Relaxed point defects in V2O5 (Pnma)

Each is one defect in a periodic cell, named by the atoms that it adds and removes. Nearby atoms may have rearranged, and its site needn't be the most stable one. Unless it was free, the lattice is the bulk crystal's, which may come from another functional.

Ge in place of one V atom (GeO60V23, charge -1), loosely relaxed in r2SCAN+rVV10:
84
Lattice="0 0 9.849 9.8973 0 0 0 10.6659 0" pbc="T T T"
V 3.649 0.889 0.18
V 3.703 4.442 0.186
V 3.703 8.002 0.185
O 4.254 2.678 0.369
O 0.64 6.222 0.422
O 4.265 6.222 0.368
O 4.254 9.766 0.368
O 0.577 2.681 0.508
O 0.577 9.762 0.508
O 7.077 2.691 1.144
V 0.695 4.446 1.076
O 7.087 6.222 1.131
V 0.694 7.998 1.077
O 7.078 9.753 1.142
Ge 0.54 0.89 1.164
O 2.343 0.889 1.328
O 2.424 4.462 1.449
O 2.424 7.982 1.448
O 4.91 4.464 2.449
O 4.909 7.979 2.449
O 4.757 0.888 2.458
O 9.856 4.497 2.496
O 9.856 7.947 2.496
O 9.694 0.891 2.69
O 7.249 0.889 3.306
O 7.371 4.447 3.493
O 7.371 7.997 3.492
V 5.589 0.889 3.828
O 2.162 2.678 3.788
O 2.15 6.221 3.82
O 2.162 9.767 3.787
V 5.649 4.445 3.867
V 5.649 7.999 3.867
V 8.697 0.889 4.426
O 5.558 2.668 4.466
O 9.244 2.699 4.532
O 5.595 6.222 4.497
O 9.245 9.745 4.53
O 5.558 9.776 4.466
O 9.208 6.222 4.586
V 8.665 4.439 4.754
V 8.666 8.005 4.753
V 1.262 2.655 5.106
V 1.259 6.222 5.144
V 1.262 9.79 5.105
O 0.754 0.889 5.301
O 0.716 4.448 5.331
O 0.716 7.995 5.329
O 4.31 0.889 5.382
O 4.328 4.45 5.365
O 4.327 7.993 5.364
O 7.793 0.888 5.768
V 4.259 2.667 5.988
V 4.268 6.222 5.992
V 4.259 9.776 5.987
O 7.777 4.419 6.081
O 7.778 8.025 6.08
O 2.547 2.699 6.383
O 2.555 6.222 6.403
O 2.546 9.745 6.382
O 0.075 2.642 7.419
O 5.027 2.674 7.391
O 0.078 6.222 7.38
O 5.032 6.222 7.398
O 0.073 9.8 7.418
O 5.026 9.77 7.391
O 7.49 2.636 8.408
O 7.495 6.222 8.394
O 7.489 9.807 8.406
O 2.895 0.89 8.626
O 2.812 4.449 8.712
O 2.812 7.994 8.711
V 9.201 2.674 8.819
V 9.215 6.222 8.787
V 9.2 9.768 8.819
O 9.266 4.451 9.413
O 9.264 7.992 9.415
O 5.663 0.889 9.497
O 9.277 0.889 9.486
O 5.658 4.446 9.46
O 5.657 7.998 9.46
V 6.19 2.661 9.667
V 6.201 6.222 9.652
V 6.19 9.784 9.666

Ge in place of one V atom (GeO60V23, charge +1), loosely relaxed in r2SCAN+rVV10:
84
Lattice="0 0 9.849 9.8973 0 0 0 10.6659 0" pbc="T T T"
V 3.724 4.431 0.22
V 3.724 8.009 0.22
O 0.659 6.22 0.399
O 4.239 6.221 0.371
O 0.506 2.665 0.478
O 4.426 2.69 0.492
O 0.505 9.775 0.476
O 4.428 9.751 0.494
Ge 4.195 0.887 0.623
O 7.308 2.793 0.988
V 0.672 4.449 1.043
V 0.671 7.993 1.042
O 7.31 9.648 0.988
V 0.48 0.887 1.059
O 7.104 6.222 1.106
O 2.246 0.886 1.397
O 2.401 4.379 1.428
O 2.401 8.064 1.426
O 4.734 0.889 2.422
O 9.701 0.887 2.509
O 4.877 4.498 2.489
O 9.827 4.491 2.457
O 4.877 7.944 2.49
O 9.827 7.951 2.456
O 7.263 0.888 3.458
O 7.353 4.425 3.466
O 7.353 8.018 3.466
O 2.136 2.625 3.782
O 2.15 6.221 3.782
O 2.136 9.816 3.783
V 5.592 0.889 3.855
V 5.645 4.457 3.888
V 5.645 7.987 3.889
O 5.554 2.645 4.475
O 9.191 2.662 4.527
O 5.606 6.221 4.534
O 9.207 6.221 4.531
O 5.554 9.798 4.475
O 9.19 9.78 4.528
V 8.654 0.888 4.707
V 8.654 4.449 4.715
V 8.654 7.993 4.716
V 1.246 2.661 5.106
V 1.258 6.221 5.103
V 1.246 9.781 5.106
O 0.662 0.888 5.293
O 0.713 4.434 5.274
O 0.712 8.008 5.274
O 4.341 0.889 5.367
O 4.338 4.436 5.404
O 4.338 8.007 5.405
O 7.762 0.889 6.026
V 4.253 2.666 6.009
O 7.779 4.455 6.046
V 4.263 6.221 6.016
O 7.779 7.986 6.047
V 4.253 9.777 6.01
O 2.532 2.613 6.375
O 2.538 6.221 6.374
O 2.532 9.831 6.375
O 0.073 6.22 7.317
O 4.979 2.62 7.435
O 0.104 2.657 7.376
O 4.998 6.221 7.433
O 0.105 9.784 7.376
O 4.979 9.824 7.435
O 7.488 2.684 8.251
O 7.487 9.759 8.25
O 7.501 6.219 8.362
O 2.886 4.363 8.717
V 9.231 6.22 8.735
O 2.888 8.079 8.715
V 9.189 2.68 8.751
V 9.189 9.76 8.75
O 9.169 0.887 9.37
O 5.672 4.46 9.434
O 9.281 4.458 9.357
O 5.674 7.983 9.432
O 9.28 7.982 9.355
O 5.799 0.888 9.561
V 6.307 2.751 9.59
V 6.229 6.221 9.622
V 6.308 9.691 9.591
O 2.505 0.887 9.747

Ge in place of one V atom (GeO60V23, charge +3), loosely relaxed in r2SCAN+rVV10:
84
Lattice="0 0 9.849 9.8973 0 0 0 10.6659 0" pbc="T T T"
V 3.73 4.448 0.181
V 3.73 7.971 0.183
O 0.587 2.702 0.333
O 4.366 2.637 0.394
O 0.617 6.223 0.382
O 4.266 6.211 0.363
O 0.507 9.779 0.421
O 4.373 9.784 0.402
O 2.46 0.86 0.465
V 4.124 0.87 0.735
Ge 0.665 0.913 0.781
O 7.242 9.757 0.942
O 7.225 2.663 0.967
V 0.669 4.464 1.009
O 7.155 6.231 1.044
V 0.657 8 1.019
O 2.403 4.393 1.377
O 2.392 8.062 1.368
O 4.844 4.387 2.444
O 9.831 4.432 2.427
O 4.866 8.015 2.41
O 9.843 7.977 2.448
O 4.661 0.896 2.462
O 0.39 1.001 2.575
O 1.771 1.386 3.04
O 7.348 4.43 3.316
O 7.306 0.841 3.375
O 7.335 8.041 3.411
O 1.729 2.631 3.673
O 2.093 6.237 3.744
V 5.659 4.443 3.816
V 5.624 7.989 3.818
V 5.651 0.863 3.854
O 2.19 9.664 3.896
O 5.566 6.218 4.413
O 5.655 2.621 4.475
O 9.206 6.22 4.471
O 5.557 9.801 4.45
O 9.235 9.775 4.483
O 9.059 2.643 4.604
V 8.59 4.467 4.61
V 8.622 0.849 4.702
V 8.64 7.992 4.651
V 1.248 6.227 5.091
O 0.676 4.403 5.233
V 1.253 9.719 5.183
O 0.638 0.898 5.345
O 0.707 7.979 5.332
O 4.401 0.899 5.375
V 1.057 2.664 5.407
O 4.397 4.409 5.365
O 4.326 8.006 5.357
O 7.644 4.535 5.894
O 7.653 0.776 5.963
V 4.364 2.672 5.978
V 4.28 6.221 5.959
O 7.773 7.994 5.985
V 4.25 9.765 6.001
O 2.576 2.642 6.227
O 2.556 6.14 6.322
O 2.548 9.89 6.441
O 0.124 2.719 7.247
O 0.078 6.19 7.292
O 0.09 9.734 7.304
O 5.015 2.646 7.436
O 5.011 6.227 7.376
O 5.014 9.774 7.405
O 7.517 2.637 8.226
O 7.49 9.828 8.209
O 7.493 6.208 8.298
V 9.206 2.729 8.661
O 2.927 4.393 8.659
V 9.212 6.225 8.696
O 2.935 8.022 8.657
V 9.183 9.73 8.686
O 9.295 0.915 9.267
O 9.242 4.447 9.327
O 9.254 7.99 9.323
O 5.691 4.437 9.437
O 5.687 7.989 9.42
O 5.661 0.883 9.471
V 6.268 2.707 9.54
V 6.275 9.721 9.52
V 6.247 6.219 9.586

Ge in place of one V atom (GeO60V23, atomic moments summing to 0.8 μB), loosely relaxed in r2SCAN+rVV10:
84
Lattice="0 0 9.849 9.8973 0 0 0 10.6659 0" pbc="T T T"
V 3.684 0.889 0.153
V 3.705 4.442 0.187
V 3.705 8.002 0.187
O 4.266 2.676 0.367
O 0.642 6.222 0.426
O 4.259 6.222 0.368
O 4.266 9.768 0.367
O 0.548 2.682 0.534
O 0.547 9.762 0.534
Ge 0.629 0.889 1.022
O 7.102 2.682 1.135
V 0.692 4.464 1.09
O 7.09 6.222 1.129
V 0.692 7.981 1.091
O 7.102 9.762 1.135
O 2.386 0.889 1.328
O 2.415 4.446 1.451
O 2.415 7.997 1.451
O 4.813 0.889 2.462
O 4.883 4.455 2.452
O 9.854 4.511 2.512
O 9.854 7.933 2.513
O 4.883 7.989 2.452
O 9.771 0.89 2.649
O 7.297 0.889 3.443
O 7.357 4.444 3.463
O 7.357 8 3.463
O 2.168 2.642 3.806
O 2.137 6.221 3.815
O 2.166 9.802 3.804
V 5.589 0.889 3.86
V 5.636 4.446 3.862
V 5.637 7.998 3.862
O 5.56 2.67 4.479
O 9.224 2.654 4.462
O 5.589 6.222 4.491
O 5.56 9.774 4.479
O 9.223 9.79 4.462
V 8.641 0.889 4.649
O 9.187 6.222 4.573
V 8.663 4.437 4.702
V 8.663 8.007 4.703
V 1.265 2.653 5.123
V 1.249 6.222 5.14
V 1.265 9.791 5.121
O 0.713 0.889 5.33
O 0.702 4.433 5.293
O 0.701 8.01 5.292
O 4.304 0.889 5.385
O 4.314 4.45 5.361
O 4.314 7.994 5.361
O 7.795 0.89 6.002
V 4.257 2.673 5.991
O 7.798 4.383 6.041
V 4.259 6.222 5.988
O 7.797 8.06 6.042
V 4.257 9.771 5.991
O 2.537 2.692 6.392
O 2.538 6.222 6.393
O 2.537 9.751 6.391
O 0.062 2.675 7.401
O 5.023 2.681 7.393
O 0.072 6.222 7.365
O 5.02 6.222 7.394
O 0.063 9.768 7.402
O 5.022 9.763 7.393
O 7.484 2.649 8.394
O 7.497 6.222 8.389
O 7.484 9.794 8.394
O 2.908 0.889 8.612
O 2.816 4.441 8.713
O 2.816 8.003 8.713
V 9.188 2.693 8.801
V 9.215 6.222 8.775
V 9.188 9.752 8.801
O 9.299 0.889 9.434
O 9.278 4.455 9.416
O 9.277 7.989 9.417
O 5.676 0.889 9.492
O 5.659 4.447 9.465
O 5.659 7.997 9.465
V 6.196 2.667 9.67
V 6.204 6.222 9.652
V 6.196 9.778 9.67

Ge in place of one V atom (GeO60V23, charge +2, atomic moments summing to 0.8 μB), loosely relaxed in r2SCAN+rVV10:
84
Lattice="0 0 9.849 9.8973 0 0 0 10.6659 0" pbc="T T T"
V 3.679 4.461 0.245
V 3.68 7.983 0.245
O 0.497 2.677 0.343
O 0.497 9.767 0.345
Ge 0.838 0.889 0.4
O 0.591 6.222 0.407
O 4.209 6.222 0.409
O 4.292 2.658 0.498
O 4.293 9.786 0.5
V 3.982 0.889 0.668
O 7.172 2.652 0.969
V 0.614 4.451 1.019
O 7.109 6.221 1.044
V 0.614 7.993 1.02
O 7.174 9.793 0.969
O 2.333 4.366 1.426
O 2.333 8.078 1.426
O 1.316 0.891 2.234
O 2.658 0.89 2.31
O 4.97 0.889 2.357
O 9.768 4.435 2.43
O 9.769 8.01 2.431
O 4.818 4.452 2.471
O 4.819 7.991 2.471
O 7.307 4.399 3.436
O 7.307 8.045 3.436
O 7.352 0.889 3.572
O 2.108 6.222 3.733
V 5.644 0.889 3.878
O 2.258 2.8 3.927
V 5.6 4.445 3.869
V 5.601 7.998 3.869
O 2.257 9.645 3.925
O 5.529 2.64 4.481
O 9.219 2.643 4.49
O 5.557 6.222 4.491
O 9.165 6.222 4.476
O 5.529 9.804 4.481
O 9.219 9.801 4.492
V 8.629 4.44 4.667
V 8.629 8.003 4.668
V 8.692 0.889 4.828
V 1.235 6.222 5.064
V 1.256 2.706 5.166
V 1.257 9.739 5.166
O 0.733 0.889 5.266
O 0.667 4.458 5.273
O 0.668 7.985 5.273
O 4.304 0.889 5.357
O 4.323 4.433 5.41
O 4.322 8.011 5.409
V 4.2 2.662 6.019
O 7.764 4.437 6.005
V 4.244 6.222 6.009
O 7.764 8.006 6.005
V 4.201 9.782 6.019
O 7.854 0.889 6.18
O 2.513 6.222 6.335
O 2.495 2.62 6.479
O 2.495 9.824 6.478
O 0.003 2.815 7.265
O 0.027 6.222 7.34
O 0.004 9.628 7.266
O 4.952 2.632 7.434
O 4.949 6.222 7.445
O 4.951 9.813 7.435
O 7.404 2.654 8.234
O 7.403 9.789 8.234
O 7.428 6.222 8.305
V 9.109 2.756 8.649
O 2.868 4.405 8.727
V 9.146 6.222 8.73
O 2.87 8.041 8.727
V 9.109 9.688 8.65
O 9.303 0.889 9.108
O 9.172 4.464 9.369
O 9.172 7.98 9.37
O 5.569 0.89 9.485
O 5.624 4.442 9.465
O 5.625 8.002 9.467
O 2.515 0.888 9.606
V 6.196 2.705 9.557
V 6.187 6.222 9.593
V 6.197 9.741 9.558
